Relaxed structures: Pnma MgB4(001) on P63/mmc WSe2(0001)

3 cells of MgB4(001) on 8 of WSe2(0001), with [100] along [1-100]; the film is strained by +4.5% and +0.5% in the plane and −2.4% along its normal. The learned potential PET-MAD placed the film on the substrate, for up to three pairs of terminations. DFT then relaxed up to 6 Å on each side of the interface, with the rest of the substrate held and the rest of the film rigid, and the same atoms of each slab alone.

The interface (144 B, 36 Mg, 64 Se and 32 W atoms), relaxed in r2SCAN+rVV10:
276
Lattice="0 5.7146 0 -13.1973 0 0 0 0 60.48" pbc="T T F"
Se -11.541 0.946 7.164
Se -8.242 0.946 7.164
Se -4.942 0.946 7.164
Se -1.643 0.946 7.164
Se -13.191 3.803 7.164
Se -9.892 3.803 7.164
Se -6.592 3.803 7.164
Se -3.293 3.803 7.164
W -13.194 1.898 8.828
W -9.894 1.898 8.828
W -6.595 1.898 8.828
W -3.296 1.898 8.828
W -11.544 4.755 8.828
W -8.245 4.755 8.828
W -4.945 4.755 8.828
W -1.646 4.755 8.828
Se -11.544 0.945 10.488
Se -8.245 0.945 10.488
Se -4.945 0.945 10.488
Se -1.646 0.945 10.488
Se -13.193 3.803 10.488
Se -9.894 3.803 10.488
Se -6.595 3.803 10.488
Se -3.296 3.803 10.488
Se -9.898 1.905 13.804
Se -6.599 1.905 13.804
Se -3.299 1.905 13.804
Se 0 1.905 13.804
Se -11.548 4.762 13.804
Se -8.248 4.762 13.804
Se -4.949 4.762 13.804
Se -1.65 4.762 13.804
W -11.548 0.952 15.47
W -8.248 0.952 15.47
W -4.949 0.952 15.47
W -1.65 0.952 15.47
W -9.898 3.81 15.47
W -6.599 3.81 15.47
W -3.299 3.81 15.47
W 0 3.81 15.47
Se -9.898 1.905 17.137
Se -6.599 1.905 17.137
Se -3.299 1.905 17.137
Se 0 1.905 17.137
Se -11.548 4.762 17.137
Se -8.248 4.762 17.137
Se -4.949 4.762 17.137
Se -1.65 4.762 17.137
Se -11.548 0.952 20.346
Se -8.248 0.952 20.346
Se -4.949 0.952 20.346
Se -1.65 0.952 20.346
Se -9.898 3.81 20.346
Se -6.599 3.81 20.346
Se -3.299 3.81 20.346
Se 0 3.81 20.346
W -9.898 1.905 22.012
W -6.599 1.905 22.012
W -3.299 1.905 22.012
W 0 1.905 22.012
W -11.548 4.762 22.012
W -8.248 4.762 22.012
W -4.949 4.762 22.012
W -1.65 4.762 22.012
Se -11.548 0.952 23.678
Se -8.248 0.952 23.678
Se -4.949 0.952 23.678
Se -1.65 0.952 23.678
Se -9.898 3.81 23.678
Se -6.599 3.81 23.678
Se -3.299 3.81 23.678
Se 0 3.81 23.678
Se -9.873 0.025 26.868
Se -6.579 0.035 26.927
Se -3.31 0.034 26.924
Se -0.012 0.025 26.865
Se -11.541 2.871 26.863
Se -8.221 2.877 26.92
Se -1.666 2.877 26.914
Se -4.944 2.877 26.964
W -13.183 1.926 28.538
W -9.902 1.925 28.543
W -11.542 4.786 28.507
W -6.602 1.92 28.616
W -3.284 1.921 28.612
W -8.247 4.793 28.564
W -4.943 4.798 28.605
W -1.641 4.793 28.559
Se -13.167 0.022 30.186
Se -9.919 0.021 30.19
Se -11.544 2.898 30.202
Se -1.601 2.894 30.249
Se -6.605 0.014 30.263
Se -3.281 0.014 30.259
Se -8.286 2.893 30.254
Se -4.941 2.89 30.285
B -5.716 0.323 33.043
B -4.08 0.326 33.041
B -8.464 0.338 33.072
B -1.331 0.338 33.075
B -12.882 0.385 33.069
B -10.109 0.383 33.064
Mg -4.905 2.524 33.15
Mg -9.17 2.562 33.149
Mg -0.623 2.562 33.153
B -11.496 1.267 33.34
B -7.084 1.23 33.373
B -2.712 1.231 33.373
B -7.11 5.174 33.624
B -2.683 5.176 33.625
B -11.497 5.235 33.652
B -11.496 2.211 34.84
B -7.091 2.2 34.854
B -2.705 2.2 34.854
B -11.496 4.015 34.896
B -7.095 4.001 34.911
B -2.701 4.002 34.911
Mg -9.29 5.299 35.03
Mg -4.897 5.307 35.025
Mg -0.504 5.298 35.032
B -12.861 3.125 35.483
B -10.131 3.126 35.483
B -8.456 3.126 35.501
B -5.734 3.128 35.501
B -4.062 3.128 35.5
B -1.34 3.125 35.501
B -12.343 1.675 36.388
B -10.65 1.675 36.388
B -7.943 1.67 36.399
B -6.25 1.669 36.399
B -3.545 1.669 36.399
B -1.852 1.67 36.399
B -9.298 0.821 37.027
B -4.898 0.819 37.03
B -0.497 0.821 37.027
Mg -11.495 5.165 36.97
Mg -7.095 5.161 36.972
Mg -2.7 5.161 36.973
B -9.298 2.658 37.062
B -4.898 2.656 37.066
B -0.498 2.658 37.062
B -9.297 3.682 38.503
B -4.897 3.682 38.503
B -0.498 3.682 38.503
B -9.296 5.525 38.467
B -4.897 5.525 38.467
B -0.498 5.525 38.467
Mg -11.497 2.267 38.558
Mg -7.098 2.267 38.558
Mg -2.699 2.267 38.558
B -12.337 4.523 39.128
B -10.655 4.524 39.129
B -7.938 4.523 39.128
B -6.256 4.524 39.129
B -3.539 4.523 39.128
B -1.857 4.524 39.129
B -12.854 0.312 40.005
B -10.136 0.308 40.008
B -8.455 0.312 40.005
B -5.737 0.308 40.008
B -4.056 0.312 40.005
B -1.338 0.308 40.008
B -11.495 1.151 40.631
B -7.096 1.151 40.631
B -2.697 1.151 40.631
Mg -9.298 2.565 40.578
Mg -4.899 2.565 40.578
Mg -0.5 2.565 40.578
B -11.497 5.024 40.667
B -7.098 5.024 40.667
B -2.698 5.024 40.667
B -11.495 2.167 42.072
B -7.096 2.167 42.072
B -2.697 2.167 42.072
B -11.496 4.009 42.109
B -7.097 4.009 42.109
B -2.697 4.009 42.109
Mg -9.296 5.423 42.163
Mg -4.896 5.423 42.163
Mg -0.497 5.423 42.163
B -12.854 3.168 42.734
B -10.138 3.168 42.735
B -8.455 3.168 42.734
B -5.739 3.168 42.735
B -4.056 3.168 42.734
B -1.34 3.168 42.735
B -12.336 1.667 43.612
B -10.655 1.666 43.612
B -7.937 1.667 43.612
B -6.256 1.666 43.612
B -3.538 1.667 43.612
B -1.857 1.666 43.612
B -9.296 0.825 44.237
B -4.897 0.825 44.237
B -0.498 0.825 44.237
Mg -11.496 5.124 44.184
Mg -7.096 5.124 44.184
Mg -2.697 5.124 44.184
B -9.296 2.668 44.273
B -4.897 2.668 44.273
B -0.497 2.668 44.273
B -9.297 3.682 45.716
B -4.897 3.682 45.716
B -0.498 3.682 45.716
B -9.296 5.525 45.679
B -4.897 5.525 45.679
B -0.498 5.525 45.679
Mg -11.497 2.267 45.77
Mg -7.098 2.267 45.77
Mg -2.699 2.267 45.77
B -12.337 4.523 46.34
B -10.655 4.524 46.341
B -7.938 4.523 46.34
B -6.256 4.524 46.341
B -3.539 4.523 46.34
B -1.857 4.524 46.341
B -12.854 0.312 47.218
B -10.136 0.308 47.22
B -8.455 0.312 47.218
B -5.737 0.308 47.22
B -4.056 0.312 47.218
B -1.338 0.308 47.22
B -11.495 1.151 47.843
B -7.096 1.151 47.843
B -2.697 1.151 47.843
Mg -9.298 2.565 47.791
Mg -4.899 2.565 47.791
Mg -0.5 2.565 47.791
B -11.497 5.024 47.88
B -7.098 5.024 47.88
B -2.698 5.024 47.88
B -11.497 2.165 49.29
B -7.098 2.165 49.29
B -2.699 2.165 49.29
B -11.497 4.003 49.312
B -7.098 4.003 49.312
B -2.699 4.003 49.312
Mg -9.29 5.447 49.4
Mg -4.891 5.447 49.4
Mg -0.491 5.447 49.4
B -12.856 3.178 49.955
B -10.137 3.179 49.956
B -8.457 3.178 49.955
B -5.738 3.179 49.956
B -4.058 3.178 49.955
B -1.339 3.179 49.956
B -12.34 1.708 50.853
B -10.657 1.709 50.852
B -7.941 1.708 50.853
B -6.258 1.709 50.852
B -3.542 1.708 50.853
B -1.859 1.709 50.852
Mg -11.485 5.213 51.297
Mg -7.086 5.213 51.297
Mg -2.687 5.213 51.297
B -9.3 0.86 51.509
B -4.901 0.86 51.509
B -0.502 0.86 51.509
B -9.299 2.667 51.509
B -4.9 2.667 51.509
B -0.501 2.667 51.509
B -9.3 5.429 52.799
B -4.9 5.429 52.799
B -0.501 5.429 52.799
B -9.299 3.677 52.953
B -4.899 3.677 52.953
B -0.5 3.677 52.953
Mg -11.492 2.362 53.073
Mg -7.093 2.362 53.073
Mg -2.694 2.362 53.073
B -12.299 4.569 53.355
B -10.697 4.57 53.359
B -7.9 4.569 53.355
B -6.298 4.57 53.359
B -3.501 4.569 53.355
B -1.899 4.57 53.359

The strained slab of Pnma MgB4(001) alone (144 B and 36 Mg atoms), relaxed in r2SCAN+rVV10:
180
Lattice="0 5.7146 0 -13.1973 0 0 0 0 33.6" pbc="T T F"
B -12.874 0.385 6.665
B -10.115 0.385 6.665
B -8.475 0.385 6.665
B -5.716 0.385 6.665
B -4.076 0.385 6.665
B -1.317 0.385 6.665
Mg -9.295 2.536 6.881
Mg -4.896 2.536 6.881
Mg -0.497 2.536 6.881
B -11.494 1.294 6.952
B -7.095 1.294 6.952
B -2.696 1.294 6.952
B -11.495 5.235 7.228
B -7.096 5.235 7.228
B -2.696 5.235 7.228
B -11.495 2.257 8.47
B -7.096 2.257 8.47
B -2.696 2.257 8.47
B -11.495 4.057 8.529
B -7.096 4.057 8.529
B -2.696 4.057 8.529
Mg -9.295 5.354 8.643
Mg -4.896 5.354 8.643
Mg -0.497 5.354 8.643
B -12.856 3.181 9.131
B -10.134 3.181 9.131
B -8.457 3.181 9.131
B -5.734 3.181 9.131
B -4.058 3.181 9.131
B -1.335 3.181 9.131
B -12.341 1.716 10.019
B -10.649 1.716 10.019
B -7.942 1.716 10.019
B -6.25 1.716 10.019
B -3.543 1.716 10.019
B -1.851 1.716 10.019
Mg -11.494 5.207 10.599
Mg -7.095 5.207 10.599
Mg -2.696 5.207 10.599
B -9.295 0.866 10.652
B -4.896 0.866 10.652
B -0.497 0.866 10.652
B -9.295 2.7 10.692
B -4.896 2.7 10.692
B -0.497 2.7 10.692
B -9.295 3.727 12.13
B -4.896 3.727 12.13
B -0.497 3.727 12.13
B -9.295 5.569 12.094
B -4.896 5.569 12.094
B -0.496 5.569 12.094
Mg -11.495 2.311 12.185
Mg -7.096 2.311 12.185
Mg -2.697 2.311 12.185
B -12.335 4.567 12.755
B -10.654 4.568 12.756
B -7.936 4.567 12.755
B -6.255 4.568 12.756
B -3.537 4.567 12.755
B -1.856 4.568 12.756
B -12.852 0.356 13.633
B -10.135 0.352 13.635
B -8.453 0.356 13.633
B -5.736 0.352 13.635
B -4.054 0.356 13.633
B -1.337 0.352 13.635
Mg -9.297 2.609 14.205
Mg -4.897 2.609 14.205
Mg -0.498 2.609 14.205
B -11.493 1.196 14.258
B -7.094 1.196 14.258
B -2.695 1.196 14.258
B -11.495 5.068 14.294
B -7.096 5.068 14.294
B -2.697 5.068 14.294
B -11.494 2.212 15.699
B -7.095 2.212 15.699
B -2.696 2.212 15.699
B -11.494 4.053 15.736
B -7.095 4.053 15.736
B -2.696 4.053 15.736
Mg -9.294 5.467 15.79
Mg -4.895 5.467 15.79
Mg -0.496 5.467 15.79
B -12.852 3.213 16.361
B -10.136 3.213 16.362
B -8.453 3.213 16.361
B -5.737 3.213 16.362
B -4.054 3.213 16.361
B -1.338 3.213 16.362
B -12.335 1.711 17.239
B -10.654 1.711 17.239
B -7.935 1.711 17.239
B -6.255 1.711 17.239
B -3.536 1.711 17.239
B -1.856 1.711 17.239
Mg -11.494 5.168 17.811
Mg -7.095 5.168 17.811
Mg -2.696 5.168 17.811
B -9.294 0.869 17.864
B -4.895 0.869 17.864
B -0.496 0.869 17.864
B -9.294 2.712 17.9
B -4.895 2.712 17.9
B -0.496 2.712 17.9
B -9.295 3.727 19.343
B -4.896 3.727 19.343
B -0.497 3.727 19.343
B -9.295 5.569 19.306
B -4.896 5.569 19.306
B -0.496 5.569 19.306
Mg -11.495 2.311 19.397
Mg -7.096 2.311 19.397
Mg -2.697 2.311 19.397
B -12.335 4.567 19.968
B -10.654 4.568 19.968
B -7.936 4.567 19.968
B -6.255 4.568 19.968
B -3.537 4.567 19.968
B -1.856 4.568 19.968
B -12.852 0.356 20.845
B -10.135 0.352 20.847
B -8.453 0.356 20.845
B -5.736 0.352 20.847
B -4.054 0.356 20.845
B -1.337 0.352 20.847
Mg -9.297 2.609 21.418
Mg -4.897 2.609 21.418
Mg -0.498 2.609 21.418
B -11.493 1.196 21.47
B -7.094 1.196 21.47
B -2.695 1.196 21.47
B -11.495 5.068 21.507
B -7.096 5.068 21.507
B -2.697 5.068 21.507
B -11.495 2.209 22.917
B -7.096 2.209 22.917
B -2.697 2.209 22.917
B -11.495 4.047 22.939
B -7.096 4.047 22.939
B -2.697 4.047 22.939
Mg -9.288 5.492 23.027
Mg -4.889 5.492 23.027
Mg -0.49 5.492 23.027
B -12.854 3.222 23.582
B -10.136 3.223 23.583
B -8.455 3.222 23.582
B -5.737 3.223 23.583
B -4.056 3.222 23.582
B -1.338 3.223 23.583
B -12.339 1.752 24.48
B -10.655 1.753 24.479
B -7.939 1.752 24.48
B -6.256 1.753 24.479
B -3.54 1.752 24.48
B -1.857 1.753 24.479
Mg -11.483 5.257 24.924
Mg -7.084 5.257 24.924
Mg -2.685 5.257 24.924
B -9.299 0.904 25.136
B -4.9 0.904 25.136
B -0.5 0.904 25.136
B -9.298 2.711 25.136
B -4.899 2.711 25.136
B -0.499 2.711 25.136
B -9.298 5.473 26.426
B -4.899 5.473 26.426
B -0.5 5.473 26.426
B -9.297 3.721 26.58
B -4.898 3.721 26.58
B -0.499 3.721 26.58
Mg -11.491 2.407 26.7
Mg -7.092 2.407 26.7
Mg -2.693 2.407 26.7
B -12.298 4.613 26.982
B -10.696 4.614 26.986
B -7.899 4.613 26.982
B -6.297 4.614 26.986
B -3.5 4.613 26.982
B -1.898 4.614 26.986

The interface (144 B, 36 Mg, 64 Se and 32 W atoms), relaxed in r2SCAN+rVV10:
276
Lattice="0 5.7146 0 -13.1973 0 0 0 0 60.48" pbc="T T F"
Se -11.541 0.946 7.306
Se -8.242 0.946 7.306
Se -4.942 0.946 7.306
Se -1.643 0.946 7.306
Se -13.191 3.803 7.306
Se -9.892 3.803 7.306
Se -6.592 3.803 7.306
Se -3.293 3.803 7.306
W -13.194 1.898 8.969
W -9.894 1.898 8.969
W -6.595 1.898 8.969
W -3.296 1.898 8.969
W -11.544 4.755 8.969
W -8.245 4.755 8.969
W -4.945 4.755 8.969
W -1.646 4.755 8.969
Se -11.544 0.945 10.63
Se -8.245 0.945 10.63
Se -4.945 0.945 10.63
Se -1.646 0.945 10.63
Se -13.193 3.803 10.63
Se -9.894 3.803 10.63
Se -6.595 3.803 10.63
Se -3.296 3.803 10.63
Se -9.898 1.905 13.946
Se -6.599 1.905 13.946
Se -3.299 1.905 13.946
Se 0 1.905 13.946
Se -11.548 4.762 13.946
Se -8.248 4.762 13.946
Se -4.949 4.762 13.946
Se -1.65 4.762 13.946
W -11.548 0.952 15.612
W -8.248 0.952 15.612
W -4.949 0.952 15.612
W -1.65 0.952 15.612
W -9.898 3.81 15.612
W -6.599 3.81 15.612
W -3.299 3.81 15.612
W 0 3.81 15.612
Se -9.898 1.905 17.278
Se -6.599 1.905 17.278
Se -3.299 1.905 17.278
Se 0 1.905 17.278
Se -11.548 4.762 17.278
Se -8.248 4.762 17.278
Se -4.949 4.762 17.278
Se -1.65 4.762 17.278
Se -11.548 0.952 20.488
Se -8.248 0.952 20.488
Se -4.949 0.952 20.488
Se -1.65 0.952 20.488
Se -9.898 3.81 20.488
Se -6.599 3.81 20.488
Se -3.299 3.81 20.488
Se 0 3.81 20.488
W -9.898 1.905 22.154
W -6.599 1.905 22.154
W -3.299 1.905 22.154
W 0 1.905 22.154
W -11.548 4.762 22.154
W -8.248 4.762 22.154
W -4.949 4.762 22.154
W -1.65 4.762 22.154
Se -11.548 0.952 23.82
Se -8.248 0.952 23.82
Se -4.949 0.952 23.82
Se -1.65 0.952 23.82
Se -9.898 3.81 23.82
Se -6.599 3.81 23.82
Se -3.299 3.81 23.82
Se 0 3.81 23.82
Se -13.164 1.937 27.017
Se -6.584 1.936 27.014
Se -3.275 1.925 26.974
Se -11.514 4.801 27.039
Se -8.234 4.8 27.038
Se -4.932 4.768 27.01
Se -1.618 4.769 27.011
Se -9.874 1.948 27.06
W -4.913 0.968 28.646
W -1.638 0.969 28.648
W -11.538 0.983 28.71
W -8.209 0.983 28.708
W -13.166 3.843 28.694
W -6.581 3.841 28.693
W -3.275 3.814 28.675
W -9.874 3.868 28.721
Se -6.532 1.933 30.339
Se -3.276 1.908 30.294
Se -0.018 1.935 30.342
Se -9.872 1.942 30.369
Se -11.544 4.805 30.408
Se -8.202 4.804 30.407
Se -4.913 4.766 30.378
Se -1.637 4.767 30.379
Mg -9.844 3.239 32.918
Mg -5.463 3.317 32.927
Mg -1.027 3.312 32.924
B -12.025 1.936 33.182
B -7.663 1.937 33.182
B -3.244 1.939 33.183
B -12.032 0.279 33.266
B -7.656 0.28 33.267
B -3.245 0.272 33.271
B -4.636 1.089 33.635
B -1.854 1.088 33.636
B -10.658 1.08 33.698
B -9.03 1.08 33.697
B -6.268 1.089 33.654
B -0.222 1.088 33.656
B -12.899 5.254 34.559
B -11.186 5.252 34.57
B -8.502 5.253 34.57
B -6.788 5.255 34.559
B -4.102 5.26 34.563
B -2.388 5.26 34.563
Mg -12.033 3.092 35.111
Mg -7.654 3.093 35.112
Mg -3.244 3.101 35.114
B -9.844 4.378 35.146
B -5.442 4.394 35.143
B -1.048 4.393 35.142
B -5.447 0.512 35.248
B -1.042 0.51 35.249
B -9.844 0.487 35.279
B -9.843 3.388 36.601
B -5.445 3.399 36.599
B -1.045 3.398 36.599
Mg -12.042 0.186 36.71
Mg -7.646 0.186 36.71
Mg -3.245 0.19 36.71
B -9.843 1.544 36.676
B -5.445 1.553 36.659
B -1.044 1.553 36.66
B -12.886 2.414 37.265
B -11.198 2.411 37.271
B -8.489 2.411 37.271
B -6.8 2.414 37.265
B -4.089 2.415 37.265
B -2.4 2.414 37.265
B -9.002 3.904 38.149
B -4.603 3.904 38.149
B -0.204 3.904 38.149
B -10.683 3.9 38.151
B -6.284 3.9 38.151
B -1.885 3.9 38.151
Mg -9.845 0.442 38.721
Mg -5.446 0.442 38.721
Mg -1.047 0.442 38.721
B -12.044 2.901 38.811
B -7.644 2.901 38.811
B -3.245 2.901 38.811
B -12.042 4.743 38.774
B -7.643 4.743 38.774
B -3.244 4.743 38.774
B -12.042 0.045 40.215
B -7.643 0.045 40.215
B -3.244 0.045 40.215
B -12.043 1.886 40.252
B -7.644 1.886 40.252
B -3.244 1.886 40.252
Mg -9.843 3.3 40.306
Mg -5.444 3.3 40.306
Mg -1.044 3.3 40.306
B -10.685 1.046 40.878
B -9.002 1.046 40.877
B -6.286 1.046 40.878
B -4.603 1.046 40.877
B -1.887 1.046 40.878
B -0.203 1.046 40.877
B -12.883 5.258 41.755
B -11.202 5.258 41.756
B -8.484 5.258 41.755
B -6.803 5.258 41.756
B -4.085 5.258 41.755
B -2.404 5.258 41.756
Mg -12.043 3.001 42.327
Mg -7.643 3.001 42.327
Mg -3.244 3.001 42.327
B -9.843 0.545 42.416
B -5.444 0.545 42.416
B -1.044 0.545 42.416
B -9.843 4.417 42.38
B -5.444 4.417 42.38
B -1.045 4.417 42.38
B -9.843 3.402 43.823
B -5.444 3.402 43.823
B -1.045 3.402 43.823
Mg -12.044 0.144 43.914
Mg -7.645 0.144 43.914
Mg -3.246 0.144 43.914
B -9.844 1.56 43.859
B -5.444 1.56 43.859
B -1.045 1.56 43.859
B -12.884 2.4 44.484
B -11.203 2.401 44.484
B -8.485 2.4 44.484
B -6.803 2.401 44.484
B -4.086 2.4 44.484
B -2.404 2.401 44.484
B -10.683 3.9 45.363
B -9.002 3.904 45.361
B -6.284 3.9 45.363
B -4.603 3.904 45.361
B -1.885 3.9 45.363
B -0.204 3.904 45.361
Mg -9.845 0.442 45.934
Mg -5.446 0.442 45.934
Mg -1.047 0.442 45.934
B -12.044 2.901 46.023
B -7.644 2.901 46.023
B -3.245 2.901 46.023
B -12.042 4.743 45.986
B -7.643 4.743 45.986
B -3.244 4.743 45.986
B -12.042 0.045 47.428
B -7.643 0.045 47.428
B -3.244 0.045 47.428
B -12.043 1.886 47.465
B -7.644 1.886 47.465
B -3.244 1.886 47.465
Mg -9.843 3.3 47.518
Mg -5.444 3.3 47.518
Mg -1.044 3.3 47.518
B -10.685 1.046 48.091
B -9.002 1.046 48.089
B -6.286 1.046 48.091
B -4.603 1.046 48.089
B -1.887 1.046 48.091
B -0.203 1.046 48.089
B -12.887 5.268 48.971
B -11.201 5.268 48.971
B -8.488 5.268 48.971
B -6.802 5.268 48.971
B -4.089 5.268 48.971
B -2.403 5.268 48.971
Mg -12.04 3.023 49.528
Mg -7.641 3.023 49.528
Mg -3.242 3.023 49.528
B -9.844 0.561 49.64
B -5.445 0.561 49.64
B -1.046 0.561 49.64
B -9.845 4.425 49.592
B -5.446 4.425 49.592
B -1.047 4.425 49.592
B -9.845 3.402 51
B -5.446 3.402 51
B -1.047 3.402 51
Mg -12.044 0.207 51.12
Mg -7.644 0.207 51.12
Mg -3.245 0.207 51.12
B -9.845 1.557 51.095
B -5.445 1.557 51.095
B -1.046 1.557 51.095
B -12.9 2.418 51.703
B -11.188 2.417 51.703
B -8.501 2.418 51.703
B -6.789 2.417 51.703
B -4.102 2.418 51.703
B -2.39 2.417 51.703
B -10.669 3.951 52.579
B -9.025 3.952 52.581
B -6.269 3.951 52.579
B -4.625 3.952 52.581
B -1.87 3.951 52.579
B -0.226 3.952 52.581
B -12.045 3.131 52.98
B -7.646 3.131 52.98
B -3.247 3.131 52.98
B -12.046 4.835 53.118
B -7.647 4.835 53.118
B -3.248 4.835 53.118
Mg -9.85 0.367 53.268
Mg -5.451 0.367 53.268
Mg -1.052 0.367 53.268

The strained slab of Pnma MgB4(001) alone (144 B and 36 Mg atoms), relaxed in r2SCAN+rVV10:
180
Lattice="0 5.7146 0 -13.1973 0 0 0 0 33.6" pbc="T T F"
Mg -9.842 3.277 6.676
Mg -5.441 3.277 6.676
Mg -1.042 3.273 6.677
B -12.042 1.977 6.798
B -7.641 1.975 6.798
B -3.241 1.977 6.798
B -12.041 0.325 6.966
B -7.641 0.325 6.966
B -3.242 0.325 6.966
B -10.655 1.118 7.343
B -9.028 1.117 7.342
B -6.254 1.117 7.343
B -4.628 1.118 7.343
B -1.856 1.117 7.345
B -0.23 1.117 7.345
B -12.894 5.282 8.242
B -11.186 5.282 8.241
B -8.495 5.283 8.242
B -6.787 5.283 8.242
B -4.096 5.282 8.241
B -2.388 5.282 8.242
Mg -12.04 3.1 8.785
Mg -7.641 3.1 8.784
Mg -3.242 3.1 8.785
B -9.84 4.418 8.836
B -5.442 4.418 8.836
B -1.042 4.418 8.837
B -9.841 0.511 8.941
B -5.441 0.511 8.941
B -1.042 0.511 8.942
B -9.84 1.563 10.342
B -5.441 1.563 10.342
B -1.042 1.563 10.343
B -9.84 3.409 10.281
B -5.441 3.409 10.281
B -1.042 3.409 10.281
Mg -12.04 0.195 10.393
Mg -7.642 0.195 10.393
Mg -3.244 0.195 10.393
B -12.883 2.426 10.945
B -11.196 2.426 10.945
B -8.484 2.426 10.944
B -6.797 2.426 10.944
B -4.085 2.426 10.944
B -2.398 2.425 10.945
B -10.681 3.912 11.83
B -8.999 3.916 11.828
B -6.282 3.912 11.83
B -4.6 3.916 11.828
B -1.883 3.912 11.83
B -0.201 3.916 11.828
Mg -9.842 0.454 12.4
Mg -5.443 0.454 12.4
Mg -1.044 0.454 12.4
B -12.041 2.914 12.49
B -7.642 2.914 12.49
B -3.243 2.914 12.49
B -12.039 4.756 12.453
B -7.64 4.756 12.453
B -3.241 4.756 12.453
B -12.04 0.057 13.894
B -7.641 0.057 13.894
B -3.241 0.057 13.894
B -12.04 1.899 13.931
B -7.641 1.899 13.931
B -3.242 1.899 13.931
Mg -9.84 3.312 13.985
Mg -5.441 3.312 13.985
Mg -1.042 3.312 13.985
B -10.682 1.058 14.557
B -8.999 1.058 14.556
B -6.283 1.058 14.557
B -4.6 1.058 14.556
B -1.884 1.058 14.557
B -0.201 1.058 14.556
B -12.88 5.271 15.434
B -11.2 5.27 15.435
B -8.482 5.271 15.434
B -6.801 5.27 15.435
B -4.082 5.271 15.434
B -2.401 5.27 15.435
Mg -12.04 3.013 16.006
Mg -7.641 3.013 16.006
Mg -3.242 3.013 16.006
B -9.84 0.557 16.095
B -5.441 0.557 16.095
B -1.042 0.557 16.095
B -9.84 4.429 16.059
B -5.441 4.429 16.059
B -1.042 4.429 16.059
B -9.841 1.572 17.538
B -5.442 1.572 17.538
B -1.043 1.572 17.538
B -9.841 3.414 17.502
B -5.441 3.414 17.502
B -1.042 3.414 17.502
Mg -12.041 0.156 17.593
Mg -7.642 0.156 17.593
Mg -3.243 0.156 17.593
B -12.881 2.413 18.163
B -11.2 2.413 18.164
B -8.482 2.413 18.163
B -6.801 2.413 18.164
B -4.083 2.413 18.163
B -2.402 2.413 18.164
B -10.681 3.912 19.042
B -8.999 3.916 19.04
B -6.282 3.912 19.042
B -4.6 3.916 19.04
B -1.883 3.912 19.042
B -0.201 3.916 19.04
Mg -9.842 0.454 19.613
Mg -5.443 0.454 19.613
Mg -1.044 0.454 19.613
B -12.041 2.914 19.702
B -7.642 2.914 19.702
B -3.243 2.914 19.702
B -12.039 4.756 19.666
B -7.64 4.756 19.666
B -3.241 4.756 19.666
B -12.04 0.057 21.107
B -7.641 0.057 21.107
B -3.241 0.057 21.107
B -12.04 1.899 21.144
B -7.641 1.899 21.144
B -3.242 1.899 21.144
Mg -9.84 3.312 21.198
Mg -5.441 3.312 21.198
Mg -1.042 3.312 21.198
B -10.682 1.058 21.77
B -8.999 1.058 21.768
B -6.283 1.058 21.77
B -4.6 1.058 21.768
B -1.884 1.058 21.77
B -0.201 1.058 21.768
B -12.884 5.281 22.65
B -11.198 5.281 22.65
B -8.485 5.281 22.65
B -6.799 5.281 22.65
B -4.086 5.281 22.65
B -2.4 5.281 22.65
Mg -12.037 3.036 23.207
Mg -7.638 3.036 23.207
Mg -3.239 3.036 23.207
B -9.841 0.574 23.319
B -5.442 0.574 23.319
B -1.043 0.574 23.319
B -9.842 4.438 23.271
B -5.443 4.438 23.271
B -1.044 4.438 23.271
B -9.842 3.414 24.679
B -5.443 3.414 24.679
B -1.044 3.414 24.679
Mg -12.041 0.22 24.799
Mg -7.642 0.22 24.799
Mg -3.243 0.22 24.799
B -9.842 1.569 24.774
B -5.443 1.569 24.774
B -1.044 1.569 24.774
B -12.897 2.43 25.382
B -11.186 2.429 25.382
B -8.498 2.43 25.382
B -6.786 2.429 25.382
B -4.099 2.43 25.382
B -2.388 2.429 25.382
B -10.666 3.964 26.258
B -9.022 3.964 26.26
B -6.267 3.964 26.258
B -4.623 3.964 26.26
B -1.868 3.964 26.258
B -0.224 3.964 26.26
B -12.042 3.143 26.66
B -7.643 3.143 26.66
B -3.244 3.143 26.66
B -12.043 4.848 26.797
B -7.644 4.848 26.797
B -3.245 4.848 26.797
Mg -9.848 0.379 26.947
Mg -5.449 0.379 26.947
Mg -1.05 0.379 26.947
